Relaxed surfaces of BeCu2GeS4 (I-42m)

Miller indices refer to the conventional cell with roughly a = 5.1 Å, c = 10.6 Å. A slab's termination, or an adsorbate's site, needn't be the most stable one. Unless it was free, the lattice is the bulk crystal's, which may come from another functional.

A (112) slab (4 Be, 8 Cu, 4 Ge and 16 S atoms), relaxed in r2SCAN with the first 16 atoms held:
32
Lattice="6.4257 0 0 0 7.1729 0 0 0 23.9027" pbc="T T F"
Ge 4.424 0 10.046
Cu 1.211 1.793 10.046
Be 4.424 3.586 10.046
Cu 1.211 5.38 10.046
S 5.484 1.866 10.759
S 2.404 3.586 10.76
S 5.484 5.307 10.759
S 2.322 0 10.881
Be 2.422 0 13.022
Cu 5.635 1.793 13.022
Ge 2.422 3.586 13.022
Cu 5.635 5.38 13.022
S 0.402 0 13.736
S 3.482 1.72 13.735
S 3.482 5.452 13.735
S 0.321 3.586 13.857
Ge 6.249 3.586 6.581
Be 0.026 0 7.599
Cu 3.127 1.808 7.624
Cu 3.127 5.364 7.624
S 0.97 1.76 7.678
S 0.97 5.413 7.678
S 4.395 0 7.764
S 4.343 3.586 7.967
Ge 0.412 0 16.057
Cu 3.647 1.853 16.11
Be 0.395 3.586 16.067
Cu 3.647 5.32 16.11
S 4.869 3.586 16.721
S 4.731 0 16.798
S 1.431 1.844 16.799
S 1.431 5.329 16.799

A (001) slab (3 Be, 6 Cu, 3 Ge and 12 S atoms), relaxed in r2SCAN:
24
Lattice="5.072 0 0 0 5.072 0 0 0 30.1349" pbc="T T F"
Cu 0 2.536 7.967
S 1.392 1.058 8.421
S 3.68 4.014 8.421
Be 0 0 9.717
Ge 2.536 2.536 9.726
S 3.87 1.23 11.017
S 1.202 3.842 11.017
Cu 2.536 0 12.382
Cu 0 2.536 12.42
S 1.324 1.315 13.79
S 3.748 3.757 13.79
Ge 0 0 15.067
Be 2.536 2.536 15.067
S 3.748 1.315 16.345
S 1.324 3.757 16.345
Cu 0 2.536 17.715
Cu 2.536 0 17.753
S 1.202 1.23 19.118
S 3.87 3.842 19.118
Be 0 0 20.418
Ge 2.536 2.536 20.408
S 3.68 1.058 21.714
S 1.392 4.014 21.714
Cu 0 2.536 22.168

A (111) slab (7 Be, 14 Cu, 7 Ge and 28 S atoms), relaxed in r2SCAN with the first 21 atoms held:
56
Lattice="7.1729 0 0 -3.5864 11.2503 0 0 0 25.6993" pbc="T T F"
S 1.866 0.068 10.877
S 5.307 0.068 10.877
Cu -1.793 7.009 11.319
Cu 1.793 7.009 11.319
S 0 8.348 11.693
S 3.586 8.301 11.831
Be 0 3.91 12.169
Ge 3.586 3.91 12.169
S 1.72 5.121 12.576
S 5.452 5.121 12.576
Cu 1.793 0.812 13.019
Cu 5.38 0.812 13.019
S 0 2.151 13.392
S 3.586 2.104 13.53
Ge 0 8.964 13.869
Be 3.586 8.964 13.869
S -1.866 10.175 14.276
S 1.866 10.175 14.276
Cu -1.793 5.865 14.718
Cu 1.793 5.865 14.718
S 3.586 7.204 15.092
Ge -0.001 11.182 6.697
S 1.751 1.311 7.333
S 5.42 1.311 7.334
Be -0.001 0.35 7.577
S 3.586 9.572 8.313
Ge 0 4.7 8.369
Cu -1.79 8.268 8.49
Cu 1.789 8.268 8.49
S -0.001 9.527 8.492
S -1.834 6.173 9.103
S 1.834 6.173 9.104
Be 3.586 5.205 9.27
Cu 1.747 1.944 9.509
Cu 5.426 1.944 9.509
S 3.586 3.262 9.986
S 0 3.222 10.206
Be 0 10.101 10.479
Ge 3.587 10.12 10.524
S 0 7.18 15.243
Ge 0 2.657 15.595
Be 3.586 2.67 15.623
S 1.852 3.918 15.976
S 5.321 3.918 15.976
Cu -1.731 10.977 16.503
Cu 1.732 10.977 16.503
S 3.587 1.06 16.827
S 0 0.925 16.945
Ge 3.586 7.885 17.307
Be 0 7.905 17.385
Cu -1.561 5.233 17.735
Cu 1.561 5.234 17.735
S -1.759 9.071 17.782
S 1.759 9.071 17.782
S 3.586 5.976 18.456
S 0 6.335 18.725

A (110) slab (3 Be, 6 Cu, 3 Ge and 12 S atoms), relaxed in r2SCAN with the first 8 atoms held:
24
Lattice="6.4257 0 0 -2.4222 5.9517 0 0 0 23.1789" pbc="T T F"
Cu 3.213 0 10.729
S 5.366 0.713 10.656
Cu -1.211 2.976 10.729
S 0.942 3.689 10.802
Ge 0 0 12.522
S 2.102 0.835 12.522
Be 2.002 2.976 12.522
S 4.022 3.69 12.522
S 5.62 0.542 7.027
S 0.847 3.753 7.142
Cu -1.047 2.599 7.62
Cu 1.201 5.941 7.62
Be 6.405 0.014 8.832
S 2.009 0.749 8.922
Ge 1.943 3.015 8.9
S 4.067 3.809 8.922
S 0.965 3.673 14.198
S 5.385 0.7 14.405
Cu -1.195 3.01 14.382
Cu 0.765 5.924 14.382
Be -2.074 5.718 15.712
S 2.068 0.697 16.23
S 4.137 3.773 16.23
Ge 1.891 3.05 16.301
